Relaxed surfaces of AgCdS3Sr2BaF3 (P-4m2)

Miller indices refer to the conventional cell with roughly a = 4.1 Å, c = 27.6 Å. A slab's termination, or an adsorbate's site, needn't be the most stable one. Unless it was free, the lattice is the bulk crystal's, which may come from another functional.

A (106) slab (8 Ag, 8 Ba, 8 Cd, 24 F, 24 S and 16 Sr atoms), relaxed in r2SCAN with the first 44 atoms held:
88
Lattice="4.0664 0 0 0 36.9102 0 0 0 26.6652" pbc="T T F"
Cd 0 4.082 10.951
F 0 10.391 11.09
F 0 22.729 11.12
Ag 0 28.846 11.09
F 0 34.963 11.059
Cd 0 16.7 11.228
S 0 1.532 11.414
Ba 0 7.82 11.534
S 0 26.18 11.45
Sr 0 32.55 11.643
S 0 14.161 11.701
Sr 0 20.337 11.723
S 2.033 5.278 12.004
Sr 2.033 36.011 11.982
Sr 2.033 23.798 12.062
Ba 2.033 11.619 12.171
S 2.033 17.906 12.291
S 2.033 30.169 12.255
F 2.033 9.047 12.615
Ag 2.033 27.502 12.615
F 2.033 33.6 12.568
F 2.033 21.404 12.663
Cd 0 1.395 14.003
F 0 7.703 14.141
Ag 0 26.158 14.141
F 0 32.275 14.11
F 0 20.041 14.171
Cd 0 14.012 14.279
S 0 23.492 14.502
S 0 35.755 14.466
Ba 0 5.132 14.585
Sr 0 29.862 14.694
S 0 11.473 14.752
Sr 0 17.649 14.774
Sr 2.033 33.323 15.034
S 2.033 2.59 15.055
Sr 2.033 21.11 15.113
Ba 2.033 8.931 15.222
S 2.033 15.218 15.342
S 2.033 27.481 15.306
F 2.033 30.912 15.619
F 2.033 6.359 15.667
F 2.033 18.716 15.714
Ag 2.033 24.814 15.667
F 0 0.626 8.006
F 0 13.106 7.96
F 0 25.401 8.031
Cd 0 6.411 8.242
Ag 0 31.479 8.313
S 0 4.029 8.389
S 0 28.86 8.393
S 2.033 8.009 8.54
Ba 0 10.612 8.537
Cd 0 19.149 8.459
S 0 16.769 8.65
Sr 0 35.18 8.712
S 2.033 20.685 8.839
Sr 0 23.183 8.782
S 2.033 32.93 8.9
Sr 2.033 1.718 8.979
Sr 2.033 26.654 9
Ba 2.033 14.372 9.089
F 2.033 11.72 9.438
F 2.033 24.089 9.535
F 2.033 36.235 9.451
Ag 2.033 30.059 9.573
F 0 4.965 17.208
F 0 17.305 17.231
F 0 29.644 17.201
Ag 0 23.759 17.319
S 0 32.976 17.402
Cd 0 35.516 17.352
S 0 8.608 17.68
Cd 0 11.133 17.7
S 0 20.68 17.726
Ba 0 2.304 17.83
Sr 0 14.786 17.918
Sr 0 27.281 17.868
Sr 2.033 30.873 17.951
Sr 2.033 18.35 18.051
S 2.033 36.807 18.107
Ba 2.033 6.214 18.197
S 2.033 12.556 18.296
Ag 2.033 22.157 18.333
S 2.033 24.85 18.364
F 2.033 28.409 18.705
F 2.033 3.661 18.834
F 2.033 16.072 18.793

A (113) slab (8 Ag, 8 Ba, 8 Cd, 24 F, 24 S and 16 Sr atoms), relaxed in r2SCAN with the first 34 atoms held:
88
Lattice="5.7507 0 0 2.8754 29.0085 0 0 0 26.9057" pbc="T T F"
S 1.438 5.797 11.54
S 7.188 25.188 11.556
S 4.313 15.881 11.669
F 2.875 2.629 12.059
F 5.751 2.653 12.066
F 2.875 12.367 12.08
F 5.751 12.367 12.08
F 2.875 22.104 12.101
F 5.751 22.08 12.094
S 4.313 8.853 12.492
S 7.188 18.936 12.62
S 4.313 28.554 12.604
Sr 4.313 0.865 13.015
Ba 1.438 10.378 12.966
Sr 4.313 20.319 13.051
Cd 5.751 6.905 13.391
Cd 2.875 16.974 13.515
Ag 2.875 26.443 13.453
Ag 5.751 26.443 13.453
Sr 1.438 3.559 13.854
Ba 4.313 13.501 13.939
Sr 7.188 23.013 13.89
S 4.313 4.942 14.285
S 4.313 24.333 14.301
S 7.188 15.026 14.414
F 2.875 1.798 14.812
F 5.751 1.774 14.804
F 2.875 11.512 14.825
F 5.751 11.512 14.825
F 2.875 21.225 14.839
F 5.751 21.249 14.847
S 1.438 7.998 15.237
S 7.188 27.699 15.35
S 4.313 18.081 15.366
Ba 4.091 15.685 8.481
S 4.256 26.006 8.462
Ag 2.879 27.98 8.513
Sr 1.388 5.23 8.618
Sr 7.183 24.762 8.625
S 4.258 6.57 8.879
S 6.958 16.702 8.853
F 2.852 13.486 9.147
F 5.543 13.578 9.174
F 2.751 3.548 9.316
F 5.831 3.519 9.307
F 2.765 22.961 9.269
F 5.879 22.978 9.279
S 4.345 0.563 9.65
S 1.545 9.736 9.741
Ba 4.284 11.665 10.029
S 4.411 19.89 10.075
Sr 7.236 21.115 10.246
Sr 1.438 1.674 10.277
Cd 5.648 8.035 10.304
Cd 2.824 7.755 10.735
Cd 5.769 17.94 10.671
Ag 4.334 27.047 10.699
Ag 7.109 27.458 10.81
Sr 4.321 23.63 10.939
Sr 4.297 4.235 11.041
Ba 7.124 14.447 10.989
Ba 4.25 9.433 15.916
Sr 7.157 19.643 15.864
Sr 1.497 0.252 15.971
Ag 7.271 25.426 16.09
Cd 2.897 5.939 16.235
Cd 5.695 16.122 16.17
Ag 4.298 25.843 16.208
Cd 2.767 15.84 16.604
Sr 4.291 22.205 16.629
Sr 4.397 2.767 16.662
S 1.552 3.982 16.833
Ba 1.409 12.214 16.877
S 4.418 14.141 17.164
S 7.149 23.311 17.25
F 3.086 0.91 17.616
F 5.604 20.327 17.589
F 2.933 20.363 17.599
F 5.718 0.916 17.65
F 2.669 10.301 17.732
F 5.729 10.392 17.759
S 7.127 17.307 18.027
S 4.086 7.177 18.053
Sr 4.244 18.648 18.287
Sr 7.264 28.125 18.279
Ba 1.218 8.194 18.425
Ag 5.762 24.912 18.392
S 4.41 26.898 18.441

A (103) slab (6 Ag, 6 Ba, 6 Cd, 18 F, 18 S and 12 Sr atoms), relaxed in r2SCAN with the first 22 atoms held:
66
Lattice="4.0664 0 0 0 30.2639 0 0 0 26.422" pbc="T T F"
Ba 0 8.718 11.621
Sr 0 19.067 11.736
Sr 0 29.044 11.688
Cd 0 4.979 12.196
F 2.033 0.061 12.252
F 2.033 10.215 12.281
F 2.033 20.368 12.309
Ag 0 25.347 12.281
Cd 0 15.45 12.365
S 2.033 6.437 12.838
S 2.033 16.921 13.013
S 2.033 26.959 12.991
S 0 2.688 13.409
S 0 22.914 13.431
S 0 13.173 13.584
F 0 9.395 14.141
Ag 2.033 24.527 14.141
F 0 29.529 14.123
F 0 19.525 14.16
Sr 2.033 0.543 14.686
Sr 2.033 20.829 14.734
Ba 2.033 10.892 14.801
F 2.033 10.928 6.627
F 2.033 21.343 7.17
F 2.033 1.005 7.27
Ba 0 10.148 7.666
Sr 0 0.177 8.014
Sr 0 20.697 7.984
S 2.033 7.858 8.812
Ag 0 26.879 8.878
Cd 0 6.277 8.961
S 2.033 18.428 9.036
Cd 0 16.853 9.083
S 2.033 28.432 9.142
S 0 24.37 9.704
S 0 4.048 9.778
S 0 14.615 9.891
F 0 11.004 10.07
F 0 0.886 10.299
F 0 21.116 10.313
Ag 2.033 25.924 10.475
Sr 2.033 2.227 11.176
Ba 2.033 12.591 11.189
Sr 2.033 22.601 11.154
Sr 0 17.279 15.571
Sr 0 27.387 15.566
Ba 0 7.029 15.678
F 2.033 28.644 15.945
F 2.033 18.709 15.969
Ag 0 23.938 15.981
Cd 0 3.404 16.137
F 2.033 8.606 16.161
Cd 0 13.837 16.387
S 2.033 4.825 16.548
S 2.033 15.326 16.651
S 2.033 25.301 16.736
S 0 1.04 16.989
S 0 11.481 17.23
S 0 21.286 17.386
Ag 2.033 22.858 17.547
F 0 18.072 18.048
F 0 28.265 18.043
Sr 2.033 29.535 18.109
Sr 2.033 19.243 18.216
F 0 8.118 18.283
Ba 2.033 9.543 18.478

A (113) slab (16 Ag, 16 Ba, 16 Cd, 48 F, 48 S and 32 Sr atoms), relaxed in r2SCAN with the first 68 atoms held:
176
Lattice="11.5015 0 0 2.8754 29.0085 0 0 0 26.9057" pbc="T T F"
S 1.438 5.797 11.54
S 7.188 5.797 11.54
S 7.188 25.188 11.556
S 12.939 25.188 11.556
S 4.313 15.881 11.669
S 10.064 15.881 11.669
F 2.875 2.629 12.059
F 8.626 2.629 12.059
F 5.751 2.653 12.066
F 11.501 2.653 12.066
F 2.875 12.367 12.08
F 5.751 12.367 12.08
F 8.626 12.367 12.08
F 11.501 12.367 12.08
F 2.875 22.104 12.101
F 5.751 22.08 12.094
F 8.626 22.104 12.101
F 11.501 22.08 12.094
S 4.313 8.853 12.492
S 10.064 8.853 12.492
S 7.188 18.936 12.62
S 12.939 18.936 12.62
S 4.313 28.554 12.604
S 10.064 28.554 12.604
Sr 4.313 0.865 13.015
Sr 10.064 0.865 13.015
Ba 1.438 10.378 12.966
Ba 7.188 10.378 12.966
Sr 4.313 20.319 13.051
Sr 10.064 20.319 13.051
Cd 5.751 6.905 13.391
Cd 11.501 6.905 13.391
Cd 2.875 16.974 13.515
Cd 8.626 16.974 13.515
Ag 2.875 26.443 13.453
Ag 5.751 26.443 13.453
Ag 8.626 26.443 13.453
Ag 11.501 26.443 13.453
Sr 1.438 3.559 13.854
Sr 7.188 3.559 13.854
Ba 4.313 13.501 13.939
Ba 10.064 13.501 13.939
Sr 7.188 23.013 13.89
Sr 12.939 23.013 13.89
S 4.313 4.942 14.285
S 10.064 4.942 14.285
S 4.313 24.333 14.301
S 10.064 24.333 14.301
S 7.188 15.026 14.414
S 12.939 15.026 14.414
F 2.875 1.798 14.812
F 5.751 1.774 14.804
F 8.626 1.798 14.812
F 11.501 1.774 14.804
F 2.875 11.512 14.825
F 5.751 11.512 14.825
F 8.626 11.512 14.825
F 11.501 11.512 14.825
F 2.875 21.225 14.839
F 5.751 21.249 14.847
F 8.626 21.225 14.839
F 11.501 21.249 14.847
S 1.438 7.998 15.237
S 7.188 7.998 15.237
S 7.188 27.699 15.35
S 12.939 27.699 15.35
S 4.313 18.081 15.366
S 10.064 18.081 15.366
S 4.264 26.079 7.807
Ag 5.696 27.904 8.341
Ba 4.227 15.267 8.368
Ag 2.871 27.951 8.397
Ba 9.898 15.544 8.496
Sr 1.398 5.246 8.596
Sr 7.193 24.716 8.637
Sr 12.927 24.872 8.629
S 10.058 25.958 8.614
Sr 6.999 5.354 8.667
S 4.154 6.378 8.707
S 6.98 16.556 8.755
S 9.95 6.622 8.926
S 12.857 16.765 8.967
Ag 8.584 27.782 8.959
F 8.681 13.478 9.143
F 2.913 13.339 9.206
F 5.611 13.383 9.178
F 11.349 13.582 9.169
F 5.811 3.444 9.285
F 2.684 3.451 9.312
F 11.523 3.518 9.3
F 8.451 3.591 9.302
F 8.537 22.953 9.316
F 2.804 23.104 9.343
F 11.608 23.082 9.304
F 5.835 22.981 9.374
S 4.171 0.486 9.572
S 10.12 0.432 9.677
S 1.565 9.672 9.79
S 7.308 9.962 9.809
Ba 10.051 11.507 10.012
S 4.433 19.749 10.027
S 10.167 19.944 9.994
Ba 4.382 11.351 10.086
Sr 1.346 1.717 10.292
Sr 7.227 1.752 10.252
Sr 7.275 21.177 10.306
Sr 12.904 21.311 10.252
Cd 11.463 7.919 10.405
Cd 3.284 7.803 10.485
Cd 2.876 17.93 10.528
Cd 8.3 7.895 10.597
Cd 6.118 17.829 10.649
Ag 10.718 27.201 10.664
Cd 11.219 17.918 10.756
Sr 4.269 4.27 10.925
Sr 10.015 4.324 10.988
Ba 7.162 14.26 11.017
Sr 10.051 23.773 11.026
Ag 6.397 27.451 10.976
Ag 13.576 27.455 10.982
Ba 12.909 14.277 11.071
Sr 4.338 23.784 11.089
Sr 7.213 0.092 15.815
Ba 4.277 9.585 15.819
Sr 1.424 0.11 15.884
Ba 10.047 9.632 15.901
Sr 7.143 19.554 15.918
Ag 7.808 25.432 15.926
Ag 12.148 25.435 15.931
Sr 12.895 19.604 15.979
Cd 2.561 5.958 16.179
Cd 8.997 6.06 16.249
Ag 4.951 25.693 16.238
Cd 5.435 15.99 16.303
Cd 5.728 5.946 16.367
Cd 8.624 15.97 16.495
Cd 11.954 16.041 16.452
Sr 10.148 2.702 16.6
Sr 9.973 22.162 16.613
Sr 4.278 2.565 16.654
Sr 4.352 22.124 16.655
S 1.539 3.911 16.91
S 7.31 4.15 16.885
Ba 7.142 12.442 16.856
Ba 1.534 12.456 16.856
S 4.396 13.945 17.1
S 10.208 14.196 17.114
S 7.246 23.443 17.228
S 12.797 23.392 17.335
F 8.707 0.897 17.531
F 2.983 0.795 17.604
F 5.681 0.773 17.561
F 11.408 0.926 17.592
F 5.578 20.284 17.604
F 2.938 20.43 17.619
F 8.649 20.361 17.608
F 11.313 20.427 17.591
F 2.738 10.343 17.703
F 5.784 10.435 17.712
F 11.571 10.495 17.745
F 8.481 10.467 17.764
S 4.212 7.107 17.941
S 7.085 17.245 17.973
Ag 2.831 25.103 17.954
S 9.899 7.321 18.139
S 12.783 17.507 18.21
Sr 4.127 18.521 18.238
Sr 10.027 18.634 18.309
S 4.305 26.929 18.294
Sr 7.177 28.013 18.277
Sr 12.94 28.17 18.269
Ba 1.281 8.42 18.41
Ba 7.122 8.538 18.546
Ag 8.622 24.934 18.507
Ag 11.446 24.982 18.565
S 10.014 26.806 19.099
